Relaxed structures from a DFT study of a free-standing (101) film of 8 cation layers cut from polar orthorhombic (Pca21) Hf0.5Zr0.5O2; polar axis c, Hf and Zr in alternate planes, at -3% biaxial strain, bare, faces named by its polarization as cut

They can include metastable forms, forms that only their symmetry keeps from distorting, and reference structures, such as a clean host or a free molecule. Many lattices were held, and may come from another functional. Learned potentials proposed many of the starting structures, and made any amorphous part.

A bulk crystal (Hf0.5Zr0.5O2), relaxed in r2SCAN+rVV10 with the lattice of the film's plane held:
{"group": "Pc", "cell": {"a": 5.049, "b": 4.888, "c": 5.25, "beta": 93.1}, "sites": [["Hf", "2a", 0.7572, 0.269, 0.0359], ["O", "2a", 0.0073, 0.4512, 0.7376], ["O", "2a", 0.3838, 0.0833, 0.1245], ["O", "2a", 0.5111, 0.4559, 0.7616], ["O", "2a", 0.8835, 0.075, 0.3731], ["Zr", "2a", 0.259, 0.2712, 0.4673]]}

A film (8 Hf, 32 O and 8 Zr atoms), relaxed in r2SCAN+rVV10:
48
Lattice="4.8875 0 0 0 7.0851 0 0 0 29.7" pbc="T T F"
O 1.907 5.861 6.997
Zr 1.292 4.065 7.82
O 2.154 1.957 7.94
O 4.64 2.769 7.862
Hf 1.186 0.188 8.183
O 4.878 5.536 8.505
O 2.487 4.212 9.358
Zr 3.527 2.248 9.476
O 2.389 7.039 9.762
O 4.835 0.636 9.884
Hf 3.821 5.572 10.198
O 4.701 3.689 10.536
O 2.273 2.255 11.183
Zr 1.375 0.396 11.655
O 2.434 5.29 11.879
O 0.002 5.916 11.929
Hf 1.102 3.68 12.083
O 0.181 1.802 12.549
O 2.611 0.428 13.247
Zr 3.53 5.566 13.655
O 2.464 3.402 13.833
O 0.031 4.023 13.878
Hf 3.817 1.853 14.127
O 4.72 7.029 14.557
O 2.308 5.601 15.259
Zr 1.374 3.688 15.639
O 2.425 1.554 15.832
O 4.832 2.229 15.898
Hf 1.12 7.054 16.09
O 0.199 5.164 16.6
O 2.562 3.661 17.293
Zr 3.539 1.808 17.69
O 0.179 0.476 17.841
O 2.57 6.784 17.776
Hf 3.754 5.079 18.119
O 4.72 3.302 18.668
O 2.545 1.695 19.537
Zr 1.346 6.922 19.545
O 2.238 4.888 19.709
O 4.522 5.85 19.87
Hf 1.185 3.216 20.273
O 0.219 1.392 20.556
O 2.174 6.88 21.346
Hf 3.498 1.25 21.648
Zr 3.542 5.175 21.657
O 0.246 4.048 21.763
O 2.67 3.087 21.853
O 4.183 6.755 22.703

A film (8 Hf, 32 O and 8 Zr atoms), relaxed in r2SCAN+rVV10:
48
Lattice="4.8875 0 0 0 7.0851 0 0 0 29.7" pbc="T T F"
O 1.889 5.92 6.998
Zr 1.295 4.134 7.848
O 2.408 1.912 7.88
O 0.044 2.456 7.892
Hf 1.175 0.335 8.132
O 4.86 5.558 8.439
O 2.584 4.21 9.281
Zr 3.595 2.224 9.468
O 2.387 7.053 9.742
O 4.848 0.582 9.912
Hf 3.862 5.615 10.166
O 4.804 3.72 10.431
O 2.312 2.271 11.148
Zr 1.415 0.395 11.626
O 2.5 5.274 11.838
O 0.072 5.875 11.912
Hf 1.133 3.693 12.045
O 0.207 1.815 12.488
O 2.674 0.442 13.196
Zr 3.577 5.566 13.623
O 2.497 3.399 13.805
O 0.054 3.989 13.855
Hf 3.872 1.857 14.091
O 4.774 7.032 14.493
O 2.308 5.649 15.18
Zr 1.425 3.706 15.597
O 2.5 1.553 15.824
O 0.055 2.151 15.876
Hf 1.127 7.077 16.063
O 0.209 5.151 16.486
O 2.676 3.787 17.183
Zr 3.586 1.874 17.64
O 0.045 0.264 17.829
O 2.506 6.746 17.774
Hf 3.863 5.173 18.07
O 4.767 3.333 18.54
O 2.298 1.89 19.2
Zr 1.414 7.038 19.518
O 2.4 4.939 19.801
O 4.823 5.6 19.95
Hf 1.136 3.314 20.217
O 0.093 1.379 20.357
O 2.459 0.066 21.219
Zr 3.631 5.287 21.584
Hf 3.761 1.485 21.849
O 2.364 2.95 21.812
O 4.747 3.6 21.795
O 4.358 6.776 22.702

A film (8 Hf, 32 O and 8 Zr atoms), relaxed in r2SCAN+rVV10:
48
Lattice="4.8875 0 0 0 7.0851 0 0 0 29.5" pbc="T T F"
O 1.876 5.839 6.993
O 4.885 2.382 7.73
O 2.358 1.913 7.813
Zr 1.166 4.107 7.898
Hf 1.141 0.308 8.013
O 4.735 5.637 8.261
O 2.606 4.181 9.214
Zr 3.58 2.213 9.338
O 2.357 7.049 9.649
O 4.836 0.582 9.815
Hf 3.841 5.632 10.032
O 0.054 3.753 10.129
O 2.345 2.264 11.068
Zr 1.395 0.404 11.509
O 2.518 5.268 11.725
O 0.085 5.836 11.766
Hf 1.142 3.707 11.888
O 0.171 1.852 12.31
O 2.65 0.424 13.094
Zr 3.586 5.566 13.495
O 2.491 3.41 13.662
O 0.065 4.005 13.705
Hf 3.855 1.87 13.938
O 4.801 7.05 14.331
O 2.361 5.608 15.096
Zr 1.411 3.696 15.46
O 2.476 1.564 15.655
O 4.883 2.218 15.713
Hf 1.165 7.07 15.901
O 0.224 5.179 16.391
O 2.601 3.671 17.115
Zr 3.585 1.82 17.507
O 2.607 6.797 17.594
O 0.214 0.47 17.652
Hf 3.795 5.095 17.927
O 4.77 3.317 18.47
O 2.586 1.708 19.351
Zr 1.387 6.934 19.358
O 2.282 4.902 19.524
O 4.569 5.852 19.681
Hf 1.226 3.231 20.083
O 0.256 1.405 20.355
O 2.216 6.895 21.159
Hf 3.54 1.265 21.457
Zr 3.586 5.188 21.466
O 0.281 4.048 21.577
O 2.708 3.1 21.661
O 4.232 6.769 22.507
